Relaxed surfaces of Cs3SiAl3Ti4O16 (P-42m)

Miller indices refer to the conventional cell with roughly a = 8.1 Å, c = 8.1 Å. A slab's termination, or an adsorbate's site, needn't be the most stable one. Unless it was free, the lattice is the bulk crystal's, which may come from another functional.

A (111) slab (9 Al, 9 Cs, 48 O, 3 Si and 12 Ti atoms), relaxed in r2SCAN with the first 31 atoms held:
81
Lattice="11.4941 0 0 5.747 9.9865 0 0 0 30.3565" pbc="T T F"
O 5.747 3.345 12.767
O 11.494 3.343 12.902
O 8.654 8.41 12.89
O 14.334 8.41 12.89
Cs 2.874 1.718 13.491
Cs 8.621 1.718 13.491
Cs 11.494 6.711 13.491
Ti 5.747 3.417 14.624
Ti 11.494 3.358 14.708
Ti 8.569 8.382 14.667
Ti 14.419 8.382 14.667
O 5.747 1.712 15.22
O 10.025 4.224 15.214
O 12.963 4.224 15.214
O 11.494 1.585 15.267
O 4.278 4.185 15.268
O 7.216 4.185 15.268
O 8.654 6.719 15.293
O 14.334 6.719 15.293
O 10.038 9.241 15.272
O 12.951 9.241 15.272
O 7.092 9.304 15.316
O 15.897 9.304 15.316
Al 5.747 0.065 15.841
Si 11.494 0.065 15.841
Al 8.621 5.058 15.841
Al 14.368 5.058 15.841
O 11.494 0.038 17.467
O 5.747 0.036 17.602
O 8.587 5.103 17.59
O 14.401 5.103 17.59
O 2.81 1.862 8.282
O 8.684 1.862 8.282
Cs 3.35 4.838 8.3
Cs 8.145 4.838 8.3
O 5.747 6.458 8.356
Cs 11.494 0.279 8.611
Ti 3.03 1.792 9.963
Ti 8.464 1.792 9.963
Ti 5.747 6.873 10.028
Ti 11.494 6.622 10.082
O 11.494 4.901 10.423
O 7.26 7.843 10.365
O 15.728 7.843 10.365
O 4.405 2.988 10.507
O 7.089 2.988 10.507
O 10.038 7.393 10.629
O 12.95 7.393 10.629
O 3.274 0.119 10.67
O 8.22 0.119 10.67
O 1.464 2.433 10.702
O 10.03 2.433 10.702
O 5.747 5.228 10.917
Al 11.494 3.227 11.138
Si 5.747 3.63 11.143
Al 8.67 8.482 11.109
Al 14.318 8.482 11.109
Cs 5.747 3.439 18.015
Cs 8.787 8.299 18.058
Cs 14.201 8.299 18.058
Ti 5.747 9.875 19.275
Ti 5.747 0.121 19.387
Ti 8.837 5.071 19.355
Ti 14.151 5.071 19.355
O 5.747 8.117 19.636
O 10.181 6.192 19.739
O 12.807 6.192 19.739
O 4.277 1.092 19.849
O 7.217 1.092 19.849
O 2.438 3.366 19.935
O 9.056 3.366 19.935
O 11.494 8.415 19.938
O 1.486 0.592 19.973
O 10.008 0.592 19.973
Al 2.73 1.727 20.028
Al 8.764 1.727 20.028
O 4.27 5.674 20.01
O 7.224 5.674 20.01
Al 5.747 6.474 20.035
Si 11.494 6.838 20.567
O 11.494 6.717 22.091

A (101) slab (6 Al, 6 Cs, 32 O, 2 Si and 8 Ti atoms), relaxed in r2SCAN with the first 23 atoms held:
54
Lattice="8.1276 0 0 0 11.5221 0 0 0 28.0359" pbc="T T F"
Al 0 0.028 12.633
Cs 4.064 0.028 12.633
Ti 6.132 2.935 12.607
Si 0 5.789 12.633
Cs 4.064 5.789 12.633
O 7.177 7.107 12.603
O 7.111 10.127 12.584
O 7.111 1.451 12.682
O 7.177 4.471 12.663
Ti 6.132 8.643 12.658
O 0.951 5.766 13.951
O 1.016 0.084 14.056
O 5.094 2.947 14.085
O 5.033 8.661 14.057
Ti 1.995 0.017 15.54
O 3.034 1.494 15.545
Cs 0 2.922 15.513
Al 4.064 2.922 15.513
O 3.034 4.351 15.482
Ti 1.995 5.828 15.487
O 3.094 7.227 15.498
Al 4.064 8.683 15.513
O 3.094 10.14 15.529
Cs 0.679 8.831 7.374
O 0.967 6.167 8.414
O 0.849 11.484 8.429
O 2.789 9.736 9.527
O 2.802 4.06 9.584
Ti 1.9 5.68 9.712
Ti 1.94 11.418 9.699
O 3.357 1.142 9.75
O 3.3 6.88 9.981
Al 3.711 2.743 10.058
Al 3.693 8.495 10.168
O 4.962 2.985 11.238
O 4.98 8.732 11.263
O 1.167 0.019 11.37
O 0.995 5.735 11.384
O 5.127 2.814 16.9
O 5.062 8.627 16.947
O 0.954 5.785 17.015
O 0.887 0.127 17.171
Al 7.696 6.185 17.914
Si 7.714 0.415 17.997
O 6.617 4.945 18.304
Ti 5.966 3.209 18.437
Ti 6.044 8.965 18.405
O 6.699 10.825 18.365
O 7.449 1.882 18.465
O 7.422 7.723 18.529
Cs 3.751 6.233 18.878
Cs 3.755 0.278 19.017
O 4.856 3.027 19.683
O 4.964 8.891 19.696
